Relaxed structures from a DFT study of an adlayer of MeCp on Sc/Si-terminated ScSi(010) (axes c < a < b)

They can include metastable forms and reference structures, such as a clean host or a free molecule. Learned potentials proposed many of the starting structures, and made any amorphous part.

A slab (C24H28Sc44Si44), relaxed in rev-vdW-DF2 with the first 44 atoms held:
140
Lattice="13.552 0 0 -4.034 11.804 0 0 0 27.5" pbc="T T F"
Sc 0.741 0.536 6
Sc 8.998 1.61 6
Sc 3.703 2.683 6
Sc 11.96 3.756 6
Sc 6.666 4.829 6
Sc 1.371 5.902 6
Sc 9.628 6.975 6
Sc 4.334 8.048 6
Sc -0.961 9.121 6
Sc 7.296 10.194 6
Sc 2.001 11.267 6
Si 3.388 0 6.562
Si 11.645 1.073 6.562
Si 6.35 2.146 6.562
Si 1.056 3.219 6.562
Si 9.313 4.292 6.562
Si 4.018 5.365 6.562
Si -1.276 6.439 6.562
Si 6.981 7.512 6.562
Si 1.686 8.585 6.562
Si 9.943 9.658 6.562
Si 4.649 10.731 6.562
Si 10.164 0 8.182
Si 4.869 1.073 8.182
Si -0.425 2.146 8.182
Si 7.832 3.219 8.182
Si 2.537 4.292 8.182
Si 10.794 5.365 8.182
Si 5.5 6.439 8.182
Si 0.205 7.512 8.182
Si 8.462 8.585 8.182
Si 3.167 9.658 8.182
Si -2.127 10.731 8.182
Sc 7.517 0.536 8.744
Sc 2.222 1.61 8.744
Sc 10.479 2.683 8.744
Sc 5.184 3.756 8.744
Sc -0.11 4.829 8.744
Sc 8.147 5.902 8.744
Sc 2.852 6.975 8.744
Sc -2.442 8.048 8.744
Sc 5.815 9.121 8.744
Sc 0.52 10.194 8.744
Sc 8.777 11.267 8.744
Sc 4.884 1.091 10.908
Sc 7.836 3.216 10.941
Sc 8.448 8.593 10.921
Sc 3.164 9.645 10.905
Sc -2.141 10.736 10.909
Sc 10.188 0.012 10.959
Sc -0.427 2.152 10.967
Sc 2.537 4.312 10.969
Sc 10.801 5.362 10.961
Sc 5.468 6.434 10.965
Sc 0.189 7.498 10.95
Si 0.505 10.192 11.44
Si 7.552 0.549 11.471
Si 2.238 1.617 11.481
Si 5.184 3.761 11.53
Si -0.115 4.837 11.549
Si 8.126 5.895 11.474
Si 2.822 6.974 11.547
Si -2.45 8.046 11.5
Si 5.798 9.129 11.491
Si 8.771 11.276 11.527
Si 10.498 2.682 11.55
Si 2.012 11.257 12.957
Si 0.802 0.516 13.089
Si 3.707 2.686 13.11
Si 6.67 4.798 13.141
Si 9.58 6.989 13.082
Si 4.301 8.069 13.125
Si -0.974 9.156 13.072
Si 7.274 10.185 13.145
Si 9.021 1.602 13.176
Si 11.97 3.772 13.17
Si 1.334 5.928 13.174
Sc 1.078 3.189 13.643
Sc 9.3 4.316 13.606
Sc 6.956 7.509 13.588
Sc 1.643 8.676 13.639
Sc 9.933 9.658 13.562
Sc 4.59 10.73 13.622
Sc -0.548 11.795 13.632
Sc 6.339 2.034 13.67
Sc 11.757 1.044 14.011
Sc 4.011 5.382 13.985
Sc -1.351 6.551 13.989
H 1.634 1.765 15.506
H 9.009 5.421 15.724
H 6.069 8.081 15.713
H 10.156 3.992 15.764
H 7.168 6.605 15.775
H 4.277 9.647 15.81
H 4.856 11.363 15.92
C 4.99 0.807 15.967
H 9.958 7.878 16.045
C 0.433 11.292 15.994
C 12.897 0.061 16.108
C 6.406 0.712 16.05
H 4.409 1.719 16.056
H 0.792 3.258 16.146
C 10.912 7.354 16.105
C 1.532 10.388 16.117
H -0.622 11.038 16.147
H 9.638 11.097 16.063
C -0.417 1.465 16.175
H 7.105 1.546 16.191
H 6.006 4.168 16.236
C 5.104 4.778 16.212
C 9.902 4.975 16.215
C 11.052 5.937 16.166
C 5.078 6.199 16.153
C 3.711 6.6 16.197
C 6.271 7.103 16.209
H 3.357 7.628 16.22
C -1.362 7.941 16.21
H -1.146 9.003 16.215
C 2.723 11.144 16.156
C 11.876 2.09 16.347
C 0.905 2.161 16.255
C 3.77 4.314 16.293
C 2.91 5.436 16.283
C -1.109 5.665 16.311
C -0.411 6.901 16.326
H 1.448 9.314 16.32
C 4.122 10.629 16.309
H 6.996 10.666 16.261
C 7.472 11.642 16.252
C 10.871 1.099 16.392
H 3.451 3.282 16.391
H 1.828 5.406 16.352
H 9.812 1.288 16.546
H 11.731 3.15 16.495
H -0.656 4.69 16.451
H 0.658 7.03 16.474
H 1.396 2.023 17.234
H 9.584 4.741 17.246
H 6.562 7.36 17.242
H 4.42 10.476 17.36

A slab (C24H28Sc44Si44), relaxed in rev-vdW-DF2 with the first 44 atoms held:
140
Lattice="13.552 0 0 -4.034 11.804 0 0 0 27.5" pbc="T T F"
Sc 0.741 0.536 6
Sc 8.998 1.61 6
Sc 3.703 2.683 6
Sc 11.96 3.756 6
Sc 6.666 4.829 6
Sc 1.371 5.902 6
Sc 9.628 6.975 6
Sc 4.334 8.048 6
Sc -0.961 9.121 6
Sc 7.296 10.194 6
Sc 2.001 11.267 6
Si 3.388 0 6.562
Si 11.645 1.073 6.562
Si 6.35 2.146 6.562
Si 1.056 3.219 6.562
Si 9.313 4.292 6.562
Si 4.018 5.365 6.562
Si -1.276 6.439 6.562
Si 6.981 7.512 6.562
Si 1.686 8.585 6.562
Si 9.943 9.658 6.562
Si 4.649 10.731 6.562
Si 10.164 0 8.182
Si 4.869 1.073 8.182
Si -0.425 2.146 8.182
Si 7.832 3.219 8.182
Si 2.537 4.292 8.182
Si 10.794 5.365 8.182
Si 5.5 6.439 8.182
Si 0.205 7.512 8.182
Si 8.462 8.585 8.182
Si 3.167 9.658 8.182
Si -2.127 10.731 8.182
Sc 7.517 0.536 8.744
Sc 2.222 1.61 8.744
Sc 10.479 2.683 8.744
Sc 5.184 3.756 8.744
Sc -0.11 4.829 8.744
Sc 8.147 5.902 8.744
Sc 2.852 6.975 8.744
Sc -2.442 8.048 8.744
Sc 5.815 9.121 8.744
Sc 0.52 10.194 8.744
Sc 8.777 11.267 8.744
Sc 10.176 0.009 10.942
Sc 7.842 3.214 10.926
Sc 5.485 6.429 10.939
Sc 8.472 8.578 10.907
Sc 3.147 9.661 10.91
Sc 4.86 1.072 10.956
Sc -0.432 2.136 10.956
Sc 2.541 4.304 10.953
Sc 10.806 5.361 10.965
Sc 0.19 7.5 10.963
Sc -2.121 10.738 10.958
Si 5.808 9.119 11.421
Si 7.521 0.536 11.483
Si 2.228 1.619 11.532
Si 10.496 2.674 11.52
Si 5.179 3.76 11.492
Si 8.144 5.9 11.468
Si 2.832 6.962 11.514
Si -2.429 8.052 11.527
Si 0.501 10.192 11.527
Si 8.785 11.272 11.507
Si -0.116 4.819 11.555
Si 4.328 8.095 13.031
Si 7.289 10.123 13.042
Si 0.738 0.533 13.13
Si 9.013 1.617 13.135
Si 3.715 2.759 13.119
Si 6.675 4.806 13.098
Si 9.595 6.99 13.098
Si 2.004 11.259 13.111
Si 11.957 3.687 13.163
Si 1.375 5.899 13.168
Si -0.961 9.133 13.161
Sc 6.364 2.128 13.581
Sc 1.063 3.209 13.603
Sc 9.301 4.318 13.602
Sc 6.935 7.489 13.555
Sc 1.705 8.583 13.597
Sc 9.925 9.656 13.582
Sc 4.662 10.741 13.565
Sc 3.401 0.089 13.983
Sc 11.626 0.863 14.025
Sc 4.114 5.508 14.013
Sc -1.342 6.407 13.992
H 8.233 0.006 15.522
H 6.692 0.926 15.513
H 8.813 5.593 15.516
H 2.992 8.866 15.608
H 1.617 7.686 15.841
H 5.909 2.543 15.857
H 5.546 7.932 15.881
H 4.878 10.16 15.938
H 9.665 4.024 15.953
C 5.012 6.984 15.999
H 7.411 9.867 16.023
C 4.619 0.826 16.123
C 3.38 1.518 16.134
H 3.252 2.592 16.063
C 10.889 5.793 16.131
C 3.595 6.864 16.141
C 7.424 10.948 16.132
C 5.966 1.475 16.153
H -1.26 4.071 16.237
C -1.403 5.146 16.226
C 9.563 5.105 16.186
H 6.658 5.481 16.191
C 5.596 5.71 16.198
C -2.422 7.198 16.173
C 2.62 7.997 16.197
H 10.356 7.966 16.184
C 0.291 11.239 16.241
C 4.884 11.241 16.192
C 6.279 11.775 16.164
C 2.341 0.584 16.257
H 1.295 0.848 16.315
C -0.4 6.132 16.329
C -1.027 7.404 16.298
H 1.028 10.443 16.317
C -1.121 11.091 16.32
H 9.579 11.359 16.34
C 8.568 11.744 16.275
C 10.761 1.311 16.358
C 12.18 1.293 16.424
C 4.555 4.79 16.442
C 3.325 5.496 16.411
H 0.66 5.942 16.437
H -0.531 8.366 16.384
H 10.119 2.172 16.514
H -1.658 10.157 16.464
H -0.727 2.141 16.645
H 2.355 5.066 16.647
H 4.676 3.754 16.723
H 6.42 1.482 17.159
H 9.111 5.136 17.192
H 2.465 8.375 17.224
H 4.412 11.308 17.187

A slab (C30H35Sc44Si44), relaxed in rev-vdW-DF2 with the first 44 atoms held:
153
Lattice="13.552 0 0 -4.034 11.804 0 0 0 27.5" pbc="T T F"
Sc 0.741 0.536 6
Sc 8.998 1.61 6
Sc 3.703 2.683 6
Sc 11.96 3.756 6
Sc 6.666 4.829 6
Sc 1.371 5.902 6
Sc 9.628 6.975 6
Sc 4.334 8.048 6
Sc -0.961 9.121 6
Sc 7.296 10.194 6
Sc 2.001 11.267 6
Si 3.388 0 6.562
Si 11.645 1.073 6.562
Si 6.35 2.146 6.562
Si 1.056 3.219 6.562
Si 9.313 4.292 6.562
Si 4.018 5.365 6.562
Si -1.276 6.439 6.562
Si 6.981 7.512 6.562
Si 1.686 8.585 6.562
Si 9.943 9.658 6.562
Si 4.649 10.731 6.562
Si 10.164 0 8.182
Si 4.869 1.073 8.182
Si -0.425 2.146 8.182
Si 7.832 3.219 8.182
Si 2.537 4.292 8.182
Si 10.794 5.365 8.182
Si 5.5 6.439 8.182
Si 0.205 7.512 8.182
Si 8.462 8.585 8.182
Si 3.167 9.658 8.182
Si -2.127 10.731 8.182
Sc 7.517 0.536 8.744
Sc 2.222 1.61 8.744
Sc 10.479 2.683 8.744
Sc 5.184 3.756 8.744
Sc -0.11 4.829 8.744
Sc 8.147 5.902 8.744
Sc 2.852 6.975 8.744
Sc -2.442 8.048 8.744
Sc 5.815 9.121 8.744
Sc 0.52 10.194 8.744
Sc 8.777 11.267 8.744
Sc 4.867 1.062 10.926
Sc -0.438 2.139 10.94
Sc 10.77 5.357 10.941
Sc 0.206 7.489 10.914
Sc 8.449 8.595 10.926
Sc -2.133 10.727 10.918
Sc 10.162 0.009 10.981
Sc 7.836 3.226 10.956
Sc 2.529 4.288 10.969
Sc 5.477 6.436 10.961
Sc 3.173 9.655 10.953
Si -2.445 8.046 11.45
Si 7.528 0.54 11.54
Si 2.231 1.609 11.47
Si 10.466 2.684 11.504
Si 5.178 3.752 11.538
Si -0.13 4.817 11.475
Si 8.122 5.893 11.511
Si 2.85 6.968 11.533
Si 5.804 9.133 11.545
Si 0.517 10.177 11.472
Si 8.758 11.257 11.496
Si 0.749 0.534 13.009
Si 9.613 7.027 13.026
Si 9.031 1.671 13.14
Si 3.691 2.626 13.126
Si 11.936 3.759 13.073
Si 1.316 5.87 13.099
Si 4.323 8.05 13.146
Si -0.951 9.066 13.068
Si 1.96 11.247 13.093
Si 6.664 4.819 13.154
Si 7.311 10.213 13.176
Sc 6.353 2.113 13.603
Sc -1.343 6.428 13.598
Sc 6.994 7.508 13.598
Sc 1.651 8.551 13.617
Sc 1.018 3.154 13.732
Sc 10.026 9.691 13.687
Sc -0.701 11.703 13.685
Sc 11.743 1.093 13.787
Sc 3.947 5.34 13.943
Sc 4.572 10.792 13.946
Sc 9.363 4.45 14.043
H 8.241 7.881 15.53
H -0.195 3.649 15.585
H -3.487 11.293 15.641
H 5.895 1.167 15.739
H 7.392 2.251 15.674
H 2.554 8.322 15.729
H 6.86 6.706 15.809
H 10.804 6.841 15.834
H 1.112 7.213 15.76
C -2.622 10.65 15.824
C 0.001 2.623 15.943
H 2.994 0.412 16.016
H 11.412 2.021 15.953
H 1.535 4.62 16.033
C 2.581 4.911 16.031
C 10.234 5.921 15.974
C -1.283 11.141 15.996
C 9.199 0.122 16.096
C 7.779 0.164 16.082
H 9.847 0.987 16.09
H 3.725 2.981 16.099
C 3.719 4.066 16.123
C 8.814 5.872 16.113
C 3.007 6.26 16.123
C 7.867 7.027 16.141
C 6.907 1.375 16.161
C 12.44 1.711 16.179
C 10.755 4.633 16.237
C 4.852 4.889 16.248
C 2.097 7.439 16.211
C 4.418 9.777 16.246
H 6.599 10.216 16.243
H 2.244 10.341 16.21
C 3.29 10.63 16.163
C 5.578 10.574 16.2
H 11.803 4.367 16.304
H 5.874 4.549 16.328
C 4.419 6.239 16.252
C 8.482 4.534 16.433
H 5.058 7.095 16.425
H 4.399 8.706 16.357
C -2.667 9.348 16.373
C 9.669 3.768 16.502
H 9.977 8.761 16.523
H 7.499 4.173 16.708
C -0.554 10.131 16.68
H 9.729 2.739 16.835
C 1.009 2.291 16.885
C -1.393 9.024 16.908
H 1.951 2.798 17.044
H -0.72 6.939 17.054
H 0.465 10.226 17.053
H 6.721 1.695 17.202
H 7.723 7.439 17.156
C 12.802 0.878 17.278
H 1.903 7.754 17.25
H 8.164 10.62 17.574
C 0.561 1.22 17.657
C -1.046 7.788 17.684
H 10.959 0 18.04
C 8.006 11.623 18.01
H -1.911 7.426 18.261
H 1.132 0.712 18.434
H -0.23 7.986 18.394
H 8.371 11.568 19.046

A slab (C30H35Sc44Si44), relaxed in rev-vdW-DF2 with the first 44 atoms held:
153
Lattice="13.552 0 0 -4.034 11.804 0 0 0 27.5" pbc="T T F"
Sc 0.741 0.536 6
Sc 8.998 1.61 6
Sc 3.703 2.683 6
Sc 11.96 3.756 6
Sc 6.666 4.829 6
Sc 1.371 5.902 6
Sc 9.628 6.975 6
Sc 4.334 8.048 6
Sc -0.961 9.121 6
Sc 7.296 10.194 6
Sc 2.001 11.267 6
Si 3.388 0 6.562
Si 11.645 1.073 6.562
Si 6.35 2.146 6.562
Si 1.056 3.219 6.562
Si 9.313 4.292 6.562
Si 4.018 5.365 6.562
Si -1.276 6.439 6.562
Si 6.981 7.512 6.562
Si 1.686 8.585 6.562
Si 9.943 9.658 6.562
Si 4.649 10.731 6.562
Si 10.164 0 8.182
Si 4.869 1.073 8.182
Si -0.425 2.146 8.182
Si 7.832 3.219 8.182
Si 2.537 4.292 8.182
Si 10.794 5.365 8.182
Si 5.5 6.439 8.182
Si 0.205 7.512 8.182
Si 8.462 8.585 8.182
Si 3.167 9.658 8.182
Si -2.127 10.731 8.182
Sc 7.517 0.536 8.744
Sc 2.222 1.61 8.744
Sc 10.479 2.683 8.744
Sc 5.184 3.756 8.744
Sc -0.11 4.829 8.744
Sc 8.147 5.902 8.744
Sc 2.852 6.975 8.744
Sc -2.442 8.048 8.744
Sc 5.815 9.121 8.744
Sc 0.52 10.194 8.744
Sc 8.777 11.267 8.744
Sc 10.15 0.007 10.944
Sc -0.416 2.144 10.917
Sc 7.828 3.227 10.935
Sc 10.798 5.366 10.916
Sc 0.213 7.516 10.924
Sc 8.458 8.593 10.928
Sc 4.862 1.082 10.968
Sc 2.553 4.308 10.95
Sc 5.499 6.456 10.974
Sc 3.182 9.682 10.956
Sc -2.124 10.74 10.965
Si 7.514 0.541 11.523
Si 2.224 1.617 11.526
Si 10.482 2.691 11.472
Si 5.182 3.779 11.532
Si -0.102 4.83 11.469
Si 8.134 5.888 11.478
Si 2.876 6.997 11.544
Si -2.423 8.059 11.464
Si 5.807 9.137 11.496
Si 0.525 10.204 11.542
Si 8.776 11.276 11.484
Si 9.635 6.978 12.981
Si 0.714 0.533 13.13
Si 8.991 1.673 13.085
Si 3.694 2.718 13.122
Si 11.984 3.732 13.078
Si 1.344 5.912 13.087
Si 4.373 8.133 13.148
Si -0.973 9.088 13.13
Si 7.269 10.22 13.063
Si 6.675 4.843 13.174
Si 2.038 11.27 13.15
Sc 11.622 1.076 13.603
Sc 6.339 2.162 13.614
Sc 1.052 3.236 13.59
Sc 1.694 8.575 13.598
Sc 9.402 4.358 13.707
Sc -1.323 6.385 13.673
Sc 7.074 7.515 13.672
Sc 9.893 9.604 13.713
Sc -0.691 11.783 13.931
Sc 3.944 5.455 14.008
Sc 4.746 10.907 14.158
H 6.854 8.61 15.507
H 11.27 1.986 15.64
H 5.176 2.647 15.569
H 10.909 7.147 15.58
H 8.808 10.261 15.614
H 12.193 0.383 15.69
H 6.302 1.206 15.71
H 1.184 7.681 15.687
H 2.682 8.765 15.667
C 11.14 6.099 15.81
H 9.054 5.317 15.923
C 7.843 8.261 15.859
C 10.13 5.093 15.986
C 8.931 9.221 15.962
C 4.25 0.762 16.106
C 11.357 0.985 16.124
C 2.858 1.074 16.136
C 5.41 1.713 16.123
H 8.434 1.73 16.064
C 3.058 6.675 16.102
C 2.183 7.888 16.14
H 1.235 10.571 16.126
C 0.316 11.144 16.13
C 10.075 0.212 16.159
C 8.734 0.694 16.203
H 2.413 2.065 16.175
H 1.551 5.032 16.223
C 2.596 5.335 16.199
C 4.48 6.635 16.182
H 5.136 7.5 16.193
H -1.223 9.537 16.222
C -0.985 10.595 16.18
C -1.908 11.667 16.182
C 4.883 5.285 16.344
H -2.989 11.591 16.258
C 3.715 4.489 16.362
C -1.228 5.624 16.416
H 5.905 4.932 16.457
H -0.302 6.189 16.537
C 5.999 10.64 16.485
C 3.856 11.407 16.514
H 3.667 3.428 16.553
C 10.711 4.05 16.747
H 6.875 10.042 16.688
C 4.663 10.253 16.679
H 2.793 11.447 16.703
C 7.978 7.369 16.95
H 0.042 2.79 17.05
C -1.483 4.35 16.983
H 4.329 9.279 17.02
H 11.713 1.224 17.137
H 5.7 2.032 17.14
H 10.176 3.183 17.132
C 9.683 8.866 17.108
H 7.302 6.549 17.195
H 1.957 8.217 17.17
H -2.998 9.393 17.495
C -0.478 3.511 17.713
C 9.122 7.714 17.695
H 0.301 4.134 18.178
H -0.946 2.919 18.515
H 10.414 6.214 18.554
C 9.673 6.969 18.869
H 8.877 6.441 19.415
H 10.173 7.651 19.573

A slab (C30H35Sc44Si44), relaxed in rev-vdW-DF2 with the first 44 atoms held:
153
Lattice="13.552 0 0 -4.034 11.804 0 0 0 27.5" pbc="T T F"
Sc 0.741 0.536 6
Sc 8.998 1.61 6
Sc 3.703 2.683 6
Sc 11.96 3.756 6
Sc 6.666 4.829 6
Sc 1.371 5.902 6
Sc 9.628 6.975 6
Sc 4.334 8.048 6
Sc -0.961 9.121 6
Sc 7.296 10.194 6
Sc 2.001 11.267 6
Si 3.388 0 6.562
Si 11.645 1.073 6.562
Si 6.35 2.146 6.562
Si 1.056 3.219 6.562
Si 9.313 4.292 6.562
Si 4.018 5.365 6.562
Si -1.276 6.439 6.562
Si 6.981 7.512 6.562
Si 1.686 8.585 6.562
Si 9.943 9.658 6.562
Si 4.649 10.731 6.562
Si 10.164 0 8.182
Si 4.869 1.073 8.182
Si -0.425 2.146 8.182
Si 7.832 3.219 8.182
Si 2.537 4.292 8.182
Si 10.794 5.365 8.182
Si 5.5 6.439 8.182
Si 0.205 7.512 8.182
Si 8.462 8.585 8.182
Si 3.167 9.658 8.182
Si -2.127 10.731 8.182
Sc 7.517 0.536 8.744
Sc 2.222 1.61 8.744
Sc 10.479 2.683 8.744
Sc 5.184 3.756 8.744
Sc -0.11 4.829 8.744
Sc 8.147 5.902 8.744
Sc 2.852 6.975 8.744
Sc -2.442 8.048 8.744
Sc 5.815 9.121 8.744
Sc 0.52 10.194 8.744
Sc 8.777 11.267 8.744
Sc 4.87 1.073 10.933
Sc -0.426 2.151 10.946
Sc 10.778 5.365 10.938
Sc 0.214 7.5 10.915
Sc 8.449 8.596 10.917
Sc -2.121 10.74 10.913
Sc 10.169 0.009 10.977
Sc 7.84 3.226 10.953
Sc 2.529 4.294 10.975
Sc 5.477 6.441 10.961
Sc 3.179 9.658 10.96
Si -2.441 8.057 11.441
Si 7.533 0.54 11.538
Si 2.231 1.614 11.481
Si 10.473 2.694 11.499
Si 5.178 3.759 11.533
Si -0.121 4.832 11.483
Si 8.127 5.895 11.5
Si 2.85 6.974 11.546
Si 5.805 9.133 11.547
Si 0.53 10.195 11.477
Si 8.776 11.258 11.493
Si 0.767 0.537 13.041
Si 9.616 7.026 13.014
Si -0.947 9.091 13.028
Si 9.033 1.67 13.128
Si 3.681 2.646 13.113
Si 11.946 3.785 13.066
Si 6.673 4.824 13.141
Si 1.319 5.876 13.12
Si 1.98 11.252 13.113
Si 4.324 8.057 13.16
Si 7.323 10.199 13.165
Sc 6.363 2.128 13.599
Sc -1.342 6.467 13.617
Sc 6.998 7.507 13.593
Sc 1.639 8.567 13.643
Sc 11.724 1.08 13.69
Sc 10.036 9.671 13.662
Sc -0.682 11.71 13.718
Sc 0.99 3.161 13.804
Sc 3.972 5.343 13.94
Sc 9.362 4.45 14.032
Sc 4.621 10.79 13.976
H 4.091 0.92 15.469
H 11.553 2.333 15.472
H 7.594 2.264 15.584
H 8.203 7.846 15.566
H 6.075 1.243 15.78
H 6.828 6.656 15.767
H 10.738 6.849 15.783
H 1.112 7.08 15.832
H -3.195 11.303 15.825
C 12.489 1.886 15.855
H 2.489 8.257 15.862
C -2.403 10.554 15.87
H -0.038 3.86 16.012
H 1.663 4.468 16.029
C 2.683 4.827 16.025
C 10.195 5.926 15.957
C 9.337 0.093 16.134
C 7.919 0.197 16.107
H 10.026 0.929 16.148
H 3.895 2.954 16.062
C 3.854 4.034 16.094
C 8.784 5.837 16.12
C 7.818 6.976 16.144
C -2.59 9.17 16.09
C -1.025 10.855 16.106
C 7.101 1.443 16.15
C 0.001 2.789 16.244
H 11.815 4.425 16.233
C 10.76 4.656 16.199
C 4.95 4.905 16.226
C 3.044 6.193 16.151
H 9.989 8.685 16.189
H 2.309 10.446 16.234
C 3.368 10.686 16.199
C 3.541 0.428 16.33
H 5.988 4.615 16.278
C 4.455 6.233 16.262
C 2.083 7.324 16.299
C 4.454 9.784 16.302
H 6.654 10.118 16.329
C 5.65 10.527 16.264
C 8.499 4.488 16.443
H 5.056 7.117 16.436
H 4.378 8.716 16.425
C 9.71 3.755 16.482
C -1.335 8.607 16.459
C -0.386 9.637 16.463
H 2.724 1.118 16.581
C 12.549 0.778 16.743
H 7.537 4.095 16.744
H 9.818 2.724 16.799
H -1.156 7.582 16.788
H 0.643 9.548 16.804
H 7.86 11.717 16.753
H 4.286 0.439 17.141
H 6.97 1.831 17.176
H 7.635 7.362 17.163
C 0.641 2.247 17.392
H 1.88 7.57 17.356
C 0.047 0.99 17.643
H 2.67 2.762 18.062
C 1.613 2.896 18.335
H 0.352 0.305 18.435
H 1.448 3.981 18.412
H 1.482 2.466 19.339

A slab (C30H35Sc44Si44), relaxed in rev-vdW-DF2 with the first 44 atoms held:
153
Lattice="13.552 0 0 -4.034 11.804 0 0 0 27.5" pbc="T T F"
Sc 0.741 0.536 6
Sc 8.998 1.61 6
Sc 3.703 2.683 6
Sc 11.96 3.756 6
Sc 6.666 4.829 6
Sc 1.371 5.902 6
Sc 9.628 6.975 6
Sc 4.334 8.048 6
Sc -0.961 9.121 6
Sc 7.296 10.194 6
Sc 2.001 11.267 6
Si 3.388 0 6.562
Si 11.645 1.073 6.562
Si 6.35 2.146 6.562
Si 1.056 3.219 6.562
Si 9.313 4.292 6.562
Si 4.018 5.365 6.562
Si -1.276 6.439 6.562
Si 6.981 7.512 6.562
Si 1.686 8.585 6.562
Si 9.943 9.658 6.562
Si 4.649 10.731 6.562
Si 10.164 0 8.182
Si 4.869 1.073 8.182
Si -0.425 2.146 8.182
Si 7.832 3.219 8.182
Si 2.537 4.292 8.182
Si 10.794 5.365 8.182
Si 5.5 6.439 8.182
Si 0.205 7.512 8.182
Si 8.462 8.585 8.182
Si 3.167 9.658 8.182
Si -2.127 10.731 8.182
Sc 7.517 0.536 8.744
Sc 2.222 1.61 8.744
Sc 10.479 2.683 8.744
Sc 5.184 3.756 8.744
Sc -0.11 4.829 8.744
Sc 8.147 5.902 8.744
Sc 2.852 6.975 8.744
Sc -2.442 8.048 8.744
Sc 5.815 9.121 8.744
Sc 0.52 10.194 8.744
Sc 8.777 11.267 8.744
Sc 10.143 -0.001 10.933
Sc -0.416 2.137 10.912
Sc 7.827 3.217 10.94
Sc 2.55 4.299 10.949
Sc 10.794 5.353 10.916
Sc 0.206 7.508 10.928
Sc 8.454 8.583 10.935
Sc 4.859 1.075 10.969
Sc 5.501 6.45 10.98
Sc 3.17 9.671 10.956
Sc -2.126 10.729 10.968
Si 7.51 0.528 11.525
Si 2.221 1.607 11.53
Si 10.477 2.674 11.477
Si 5.181 3.778 11.533
Si -0.107 4.819 11.467
Si 8.128 5.88 11.486
Si 2.873 6.986 11.544
Si -2.428 8.049 11.47
Si 5.791 9.125 11.486
Si 0.514 10.195 11.549
Si 8.781 11.274 11.461
Si 9.643 6.951 12.984
Si 7.257 10.24 13.001
Si 0.71 0.508 13.13
Si 8.991 1.636 13.102
Si 3.692 2.719 13.118
Si 11.986 3.71 13.074
Si 1.341 5.894 13.082
Si 6.673 4.843 13.185
Si 4.371 8.113 13.152
Si -0.988 9.08 13.15
Si 2.03 11.258 13.151
Sc 11.633 1.055 13.603
Sc 6.338 2.158 13.604
Sc 1.046 3.22 13.595
Sc 1.682 8.559 13.594
Sc 9.404 4.322 13.702
Sc -1.327 6.36 13.678
Sc 7.096 7.543 13.698
Sc 9.863 9.556 13.732
Sc -0.692 11.802 13.929
Sc 3.943 5.439 14.022
Sc 4.711 10.829 14.166
H 7.371 9.135 15.112
H 8.106 11.794 15.534
H 5.255 2.672 15.573
H 10.874 6.976 15.647
H 1.09 7.561 15.6
C 8.165 8.521 15.577
H 6.364 1.207 15.66
H 2.535 8.709 15.702
H 11.346 1.64 15.801
C 11.13 5.925 15.828
C 10.149 4.889 16.002
H 9.067 5.077 15.993
C 11.414 0.584 16.142
C 4.298 0.8 16.085
C 2.925 1.179 16.113
H 8.605 1.598 16.09
C 5.485 1.719 16.097
H 2.527 2.188 16.124
C 2.986 6.629 16.096
C 2.051 7.797 16.117
H 9.512 10.26 16.062
H 1.181 10.556 16.14
C 0.293 11.177 16.134
C 2.135 0.013 16.184
C 8.793 0.538 16.239
H 1.564 4.91 16.227
C 2.592 5.267 16.206
H 7.109 6.617 16.161
C 4.407 6.664 16.193
H 5.018 7.56 16.181
C 9.251 9.208 16.225
H -1.331 9.653 16.242
C -1.036 10.696 16.189
C 6.041 11.722 16.215
H 1.052 0.016 16.253
C 3.752 4.484 16.398
C 4.875 5.339 16.38
C -1.2 5.44 16.351
C 7.887 7.36 16.358
H 5.907 5.027 16.526
H -0.281 6.018 16.457
C 5.848 10.349 16.529
C 3.798 11.348 16.534
H 3.767 3.431 16.622
C 10.786 3.819 16.673
H 6.632 9.637 16.75
C 4.473 10.119 16.707
H 2.744 11.496 16.716
H 0.139 2.598 16.758
C -1.406 4.134 16.863
H 10.284 2.926 17.041
H 11.893 0.654 17.133
H 5.801 2.01 17.114
H 1.754 8.083 17.142
H 4.034 9.192 17.055
C 8.772 7.335 17.437
C 9.615 8.471 17.375
C -0.362 3.262 17.493
H 0.426 3.857 17.979
H -1.92 8.224 18.113
H 8.851 6.546 18.184
H -0.795 2.603 18.26
C -2.85 8.769 18.358
H -2.603 9.839 18.395
H 10.406 8.447 19.367
